Relaxed structures from a DFT study of interstitial H in amorphous In-Ga-Zn oxide (In:Ga:Zn = 1:3:2)

They can include metastable forms and reference structures, such as a clean host or a free molecule. Learned potentials proposed many of the starting structures, and made any amorphous part.

A periodic cell (Ga36HIn12O96Zn24, charge -1), relaxed in r2SCAN:
169
Lattice="12.8426 0 0 0 12.8426 0 0 0 12.8426" pbc="T T T"
In 2.201 3.119 0.1
Ga 5.894 2.928 0.344
O 4.078 8.704 0.333
O 8.249 11.962 0.281
Ga 10.068 12.141 0.309
O 6.999 1.448 0.351
In 8.793 2.605 0.392
Zn 0.122 5.854 0.542
In 3.486 6.571 0.464
Zn 10.166 7.772 0.477
O 6.464 9.903 0.469
Zn 12.01 2.796 0.634
O 7.267 4.166 0.595
O 0.752 12.03 0.57
O 10.386 3.773 0.91
O 2.238 1.276 1.193
O 1.58 6.972 1.189
O 4.349 3.052 1.289
O 0.646 4.078 1.312
Zn 0.762 8.611 1.291
In 4.504 10.611 1.339
In 7.274 6.131 1.418
O 11.294 6.468 1.365
O 9.684 9.343 1.492
Ga 7.25 0.002 1.609
Zn 4.073 1.196 1.988
Zn 7.771 9.581 1.951
O 10.777 12.019 1.984
O 5.403 12.576 2.002
Ga 10.469 5.071 2.228
Ga 1.055 11.338 2.239
O 4.185 5.839 2.297
O 8.795 1.366 2.388
O 12.695 9.892 2.351
O 7.016 7.835 2.517
Ga 10.9 10.206 2.506
O 2.661 10.481 2.474
Zn 0.983 1.597 2.661
O 11.846 1.932 2.654
O 8.745 5.365 2.774
Ga 10.532 0.72 2.948
Zn 5.033 4.085 2.914
O 7.753 11.47 2.866
Zn 0.584 4.793 3.119
O 6.254 2.511 3.301
O 5.102 9.77 3.318
O 1.071 12.657 3.539
O 3.423 1.685 3.824
O 11.466 4.667 3.784
Ga 3.231 6.149 3.813
Ga 7.968 2.091 3.917
O 1.413 6.31 3.939
Zn 6.037 11.371 3.895
O 1.063 3.085 4.016
Zn 5.797 7.946 3.963
O 6.263 5.259 4.241
O 10.409 10.295 4.252
Zn 11.998 2.879 4.528
Ga 8.083 5.095 4.499
In 3.298 9.807 4.455
Zn 8.911 11.591 4.534
Ga 2.529 0.101 4.643
O 3.719 4.457 4.554
O 10.172 0.336 4.668
O 4.375 12.251 4.695
In 5.329 1.296 4.82
O 3.867 7.618 4.752
O 8.743 3.395 4.949
O 11.793 7.553 4.9
Ga 2.582 3.036 5.122
Ga 0.776 7.584 5.125
O 1.294 9.344 5.079
O 7.39 0.895 5.183
Zn 11.003 5.832 5.334
O 9.103 6.208 5.549
Ga 10.904 9.031 5.467
O 7.221 11.092 5.497
Ga 5.347 4.595 5.769
O 6.66 8.103 5.753
O 2.376 11.48 5.872
O 2.239 1.322 6.016
O 4.959 2.804 6.222
O 4.55 10.031 6.279
Zn 11.111 0.249 6.356
O 9.361 8.964 6.43
Ga 0.753 10.669 6.438
O 12 2.258 6.466
Ga 8.264 7.526 6.49
Ga 6.362 9.762 6.476
O 1.478 7.011 6.729
Zn 3.474 7.251 6.716
Ga 4.077 11.778 6.746
Zn 8.133 3.105 6.848
O 1.823 3.695 6.779
O 6.974 4.66 6.799
O 11.908 9.783 6.846
O 11.979 5.161 6.881
O 5.366 0.254 6.967
O 12.768 12.329 7.018
O 4.473 5.606 7.072
In 7.506 12.591 7.068
Ga 1.016 2.032 7.181
O 9.552 12.249 7.216
Zn 9.988 10.467 7.632
Ga 11.382 3.614 7.681
Ga 5.33 1.881 7.87
Ga 0.497 5.961 7.885
O 7.24 1.785 8.05
Zn 3.178 4.406 8.032
O 9.584 3.594 8.053
O 6.91 10.509 8.093
O 7.652 7.355 8.238
O 1.355 10.139 8.178
O 3.846 8.273 8.295
In 6.318 5.759 8.393
Zn 12.603 9.031 8.63
O 3.778 11.611 8.586
Ga 3.095 9.916 8.686
O 4.2 2.97 8.845
O 1.052 1.436 8.901
O 1.812 5.353 9.046
O 12.363 7.178 8.955
In 0.227 12.243 9.1
O 9.69 9.438 9.177
O 12.116 3.691 9.323
In 7.642 9.097 9.424
Ga 9.184 4.107 9.77
O 4.855 5.968 9.802
O 11.507 0.829 9.893
O 5.417 0.861 9.885
O 12.157 10.422 9.945
Zn 7.283 1.444 10.05
Ga 4.351 7.76 10.008
O 7.539 5.034 10.078
Ga 12.772 2.241 10.194
O 3.75 9.746 10.427
O 8.473 12.73 10.406
Ga 4.292 2.202 10.513
O 10.11 5.53 10.497
Ga 11.594 6.631 10.547
In 4.867 11.64 10.579
O 6.083 8.335 10.663
Ga 9.944 0.954 10.762
O 8.888 2.571 10.806
Ga 1.879 5.828 10.8
Ga 10.546 9.767 10.764
O 1.208 12.149 10.934
O 2.897 7.345 11.149
Zn 8.504 6.32 11.206
Zn 5.752 5.146 11.287
O 8.489 9.92 11.348
O 5.514 3.248 11.417
O 2.942 1.648 11.545
O 0.162 5.917 11.463
O 10.861 8.074 11.475
Ga 7.388 11.558 11.514
Zn 2.627 9.255 11.895
Ga 0.099 10.999 11.91
O 0.307 2.447 11.964
O 2.858 4.866 12.068
H 8.289 9.402 12.147
O 11.042 11.028 12.107
Ga 2.193 0.072 12.418
O 0.83 9.39 12.36
Ga 5.857 8.362 12.53
O 3.699 11.768 12.47
O 10.267 1.075 12.618
O 5.638 6.477 12.768
O 8.305 7.258 12.764

A periodic cell (Ga36HIn12O96Zn24, charge -1), relaxed in HSE06:
169
Lattice="12.8426 0 0 0 12.8426 0 0 0 12.8426" pbc="T T T"
In 2.186 3.119 0.088
O 4.061 8.701 0.334
O 8.229 11.958 0.268
Ga 10.047 12.135 0.306
O 7.001 1.457 0.375
In 8.789 2.598 0.423
Ga 5.896 2.934 0.351
Zn 0.131 5.857 0.534
In 3.486 6.564 0.477
Zn 10.174 7.772 0.474
O 6.444 9.884 0.476
Zn 12.012 2.811 0.645
O 7.268 4.164 0.613
O 0.769 12.027 0.575
O 10.375 3.765 0.926
O 2.232 1.29 1.182
O 1.583 6.986 1.17
O 4.357 3.052 1.294
O 0.647 4.083 1.313
Zn 0.77 8.627 1.282
In 4.495 10.606 1.335
In 7.288 6.135 1.407
O 11.295 6.458 1.361
O 9.693 9.348 1.484
Ga 7.222 12.827 1.594
Zn 7.772 9.566 1.937
Zn 4.067 1.206 1.992
O 10.759 12.019 1.976
O 5.383 12.563 1.984
Ga 10.468 5.073 2.23
Ga 1.068 11.339 2.243
O 4.176 5.837 2.303
O 8.801 1.375 2.401
O 12.698 9.905 2.351
O 7.02 7.82 2.515
Ga 10.904 10.211 2.499
O 2.665 10.472 2.477
Zn 0.993 1.596 2.671
O 11.851 1.919 2.666
O 8.746 5.373 2.773
Ga 10.528 0.719 2.947
Zn 5.02 4.078 2.927
O 7.739 11.472 2.852
Zn 0.581 4.797 3.126
O 6.242 2.495 3.307
O 5.092 9.773 3.314
O 1.098 12.655 3.535
O 3.421 1.687 3.833
O 11.462 4.671 3.786
Ga 3.239 6.146 3.824
Ga 7.954 2.085 3.916
O 1.424 6.32 3.93
Zn 6.031 11.37 3.893
O 1.065 3.092 4.018
Zn 5.801 7.957 3.958
O 10.4 10.27 4.236
O 6.263 5.234 4.259
Zn 12.005 2.881 4.526
Ga 8.084 5.091 4.49
In 3.302 9.799 4.455
Zn 8.911 11.58 4.509
O 3.716 4.455 4.567
Ga 2.539 0.102 4.652
O 10.183 0.311 4.66
O 4.383 12.269 4.701
In 5.324 1.305 4.829
O 3.87 7.617 4.753
O 8.722 3.39 4.945
O 11.81 7.555 4.912
Ga 2.575 3.035 5.127
Ga 0.792 7.584 5.125
O 1.313 9.342 5.09
O 7.376 0.89 5.176
Zn 11.005 5.841 5.342
Ga 10.919 9.033 5.463
O 7.23 11.093 5.49
O 9.095 6.196 5.555
O 6.682 8.118 5.739
Ga 5.35 4.588 5.785
O 2.388 11.48 5.875
O 2.227 1.322 6.012
O 4.964 2.798 6.229
O 4.565 10.038 6.259
Zn 11.106 0.237 6.361
O 9.385 8.944 6.431
O 12.004 2.261 6.47
Ga 8.269 7.527 6.486
Ga 6.371 9.767 6.466
Ga 0.769 10.672 6.451
O 1.485 6.995 6.721
Zn 3.479 7.243 6.723
Ga 4.09 11.772 6.746
O 1.829 3.679 6.787
O 6.965 4.654 6.825
O 11.916 9.794 6.831
Zn 8.138 3.117 6.857
O 11.982 5.163 6.89
O 5.37 0.249 6.976
O 12.768 12.321 7.038
In 7.507 12.596 7.042
O 4.478 5.599 7.081
Ga 1.014 2.025 7.184
O 9.539 12.248 7.222
Zn 9.97 10.459 7.626
Ga 11.39 3.616 7.683
Ga 5.332 1.874 7.872
Ga 0.501 5.966 7.888
O 7.238 1.775 8.04
Zn 3.179 4.395 8.039
O 9.594 3.592 8.059
O 6.924 10.501 8.078
O 7.642 7.367 8.228
O 1.365 10.125 8.176
O 3.858 8.282 8.293
In 6.332 5.766 8.399
Zn 12.598 9.043 8.619
O 3.799 11.596 8.583
Ga 3.098 9.915 8.691
O 1.036 1.43 8.9
O 4.203 2.952 8.851
O 12.371 7.186 8.95
O 1.814 5.356 9.05
In 0.196 12.256 9.114
O 9.669 9.45 9.185
O 12.129 3.684 9.316
In 7.63 9.102 9.416
Ga 9.19 4.107 9.769
O 4.877 5.978 9.796
O 11.5 0.839 9.911
O 5.419 0.858 9.905
O 12.143 10.433 9.932
Zn 7.291 1.435 10.029
Ga 4.355 7.761 9.999
O 7.553 5.043 10.078
Ga 12.771 2.243 10.196
O 3.742 9.748 10.428
O 8.48 12.737 10.409
Ga 4.299 2.198 10.521
O 10.129 5.525 10.479
Ga 11.601 6.639 10.536
In 4.862 11.633 10.584
O 6.076 8.346 10.66
Ga 9.937 0.969 10.773
O 8.889 2.577 10.8
Ga 1.881 5.83 10.801
Ga 10.545 9.771 10.759
O 1.182 12.165 10.94
O 2.91 7.335 11.138
Zn 8.538 6.314 11.203
Zn 5.758 5.152 11.285
O 8.472 9.922 11.339
O 5.499 3.257 11.434
O 2.936 1.655 11.542
O 0.167 5.936 11.455
O 10.855 8.076 11.46
Ga 7.39 11.566 11.49
Zn 2.615 9.229 11.883
Ga 0.092 11.014 11.922
O 0.298 2.465 11.962
O 2.838 4.873 12.086
H 8.26 9.419 12.138
O 11.035 11.04 12.097
Ga 2.197 0.075 12.414
O 0.821 9.405 12.352
Ga 5.828 8.364 12.521
O 3.7 11.774 12.462
O 10.239 1.07 12.625
O 5.635 6.485 12.772
O 8.327 7.23 12.769

A periodic cell (Ga36In12O96Zn24), relaxed in r2SCAN:
168
Lattice="12.8426 0 0 0 12.8426 0 0 0 12.8426" pbc="T T T"
In 2.144 3.209 0.115
O 6.559 10.214 0.084
O 4.33 8.737 0.225
Ga 5.954 2.854 0.335
O 7.081 1.388 0.362
In 8.84 2.591 0.39
In 3.666 6.57 0.384
Zn 10.141 7.817 0.38
Ga 10.399 12.21 0.381
O 8.57 11.961 0.519
O 0.624 12.103 0.479
Zn 11.973 2.902 0.622
O 7.287 4.122 0.615
Zn 0.189 6.04 0.577
O 10.353 3.802 0.994
O 1.776 7.027 1.113
In 4.469 10.649 1.234
O 2.182 1.388 1.253
O 4.418 3.023 1.269
O 0.612 4.154 1.301
In 7.256 6.137 1.347
O 11.286 6.514 1.3
Zn 1.179 8.763 1.382
O 9.694 9.324 1.474
Ga 7.349 0.014 1.682
Zn 7.825 9.678 1.816
Zn 4.079 1.205 2.007
O 5.434 12.574 1.994
O 6.78 8.018 2.119
O 10.986 12.013 2.088
Ga 10.463 5.173 2.237
O 4.302 5.845 2.248
Ga 0.962 11.375 2.153
O 12.724 9.863 2.291
O 2.527 10.348 2.289
O 8.777 1.257 2.494
Ga 10.946 10.139 2.47
Zn 0.888 1.667 2.692
O 8.738 5.58 2.745
O 11.759 1.943 2.786
Zn 5.085 4.056 2.886
O 7.706 11.389 2.893
Ga 10.527 0.648 3.086
Zn 0.558 4.799 3.136
O 4.985 9.858 3.234
O 6.293 2.402 3.345
O 1.073 12.682 3.436
Ga 3.262 6.155 3.714
O 3.424 1.714 3.83
O 11.462 4.748 3.787
O 1.441 6.338 3.833
Zn 5.769 8.069 3.767
Zn 5.958 11.417 3.835
Ga 8.021 2.098 3.997
O 1.03 3.113 4.059
O 6.296 5.194 4.179
O 10.406 10.216 4.194
In 3.197 9.775 4.377
O 3.723 4.468 4.493
Ga 8.12 5.086 4.461
Ga 2.485 0.145 4.58
Zn 11.919 2.943 4.551
Zn 8.882 11.408 4.557
O 3.885 7.633 4.665
O 4.356 12.308 4.694
O 10.073 0.198 4.768
O 8.934 3.454 4.791
In 5.345 1.307 4.884
O 11.791 7.493 4.994
O 1.236 9.278 5.006
Ga 2.591 3.047 5.125
Ga 0.784 7.515 5.102
Zn 10.966 5.796 5.417
O 9.072 6.247 5.527
O 6.675 8.27 5.524
Ga 10.895 9 5.452
O 7.135 11.288 5.498
O 7.44 1.307 5.599
Ga 5.339 4.575 5.709
O 2.303 11.433 5.679
O 2.199 1.291 6.011
O 4.815 2.812 6.227
O 9.291 9.072 6.332
O 4.49 10.06 6.292
Zn 11.07 0.204 6.43
Ga 8.209 7.619 6.351
Ga 6.325 9.849 6.418
Ga 0.738 10.614 6.399
O 11.96 2.231 6.471
Zn 3.54 7.194 6.636
Ga 3.963 11.822 6.643
O 6.977 4.501 6.694
O 1.551 6.883 6.653
Zn 8.059 2.891 6.814
O 1.842 3.676 6.788
O 11.856 9.83 6.796
O 11.982 5.081 6.941
O 5.292 0.235 7.022
O 4.522 5.564 7.045
O 12.789 12.309 7.035
Ga 0.983 2.036 7.158
In 7.472 12.594 7.237
O 9.536 12.301 7.432
Zn 9.985 10.483 7.622
Ga 11.264 3.549 7.657
Ga 5.266 1.901 7.839
Ga 0.541 5.938 7.86
O 9.458 3.573 7.961
Zn 3.224 4.393 8.031
O 1.36 9.815 7.983
O 6.982 10.492 8.041
O 7.588 7.382 8.077
O 3.978 8.185 8.237
O 7.073 1.717 8.33
In 6.498 5.625 8.33
O 3.314 11.656 8.374
Ga 3.102 9.782 8.5
Zn 12.491 9.004 8.576
O 0.869 1.535 8.915
O 4.136 2.87 8.893
O 12.426 7.135 8.943
O 9.964 9.225 9.031
O 1.788 5.241 9.059
In 0.191 12.282 9.1
In 7.81 9.069 9.336
O 11.565 3.51 9.473
O 4.996 5.814 9.722
Ga 9.43 4.007 9.788
Ga 4.542 7.61 9.9
O 11.427 0.669 10.016
O 7.677 4.972 10.04
O 12.274 10.435 9.962
O 5.173 0.593 10.185
Zn 7.043 1.418 10.323
Ga 12.569 2.2 10.258
O 3.694 9.861 10.278
In 3.756 11.931 10.448
O 10.168 5.564 10.524
Ga 4.251 2.167 10.575
Ga 11.667 6.642 10.558
O 6.166 8.332 10.556
Ga 10.549 9.756 10.736
O 8.234 12.695 10.688
Ga 9.817 0.869 10.825
Ga 1.948 5.817 10.783
O 1.443 12.136 10.838
O 8.911 2.533 10.862
O 3.068 7.296 11.038
Zn 8.545 6.332 11.142
O 8.655 9.872 11.105
Zn 5.941 5.02 11.211
O 5.692 3.062 11.343
O 0.25 5.934 11.479
O 10.991 8.101 11.479
O 2.84 1.711 11.575
Zn 2.779 9.125 11.785
Ga 0.209 10.918 11.796
Ga 7.806 11.248 11.878
O 0.255 2.439 11.984
O 2.95 4.846 12.029
O 11.151 11.009 12.103
Ga 6.156 8.367 12.443
O 1.048 9.427 12.38
Ga 2.055 0.221 12.551
O 10.359 1.119 12.645
O 5.721 6.415 12.625
O 3.569 11.908 12.582
O 8.213 7.327 12.662
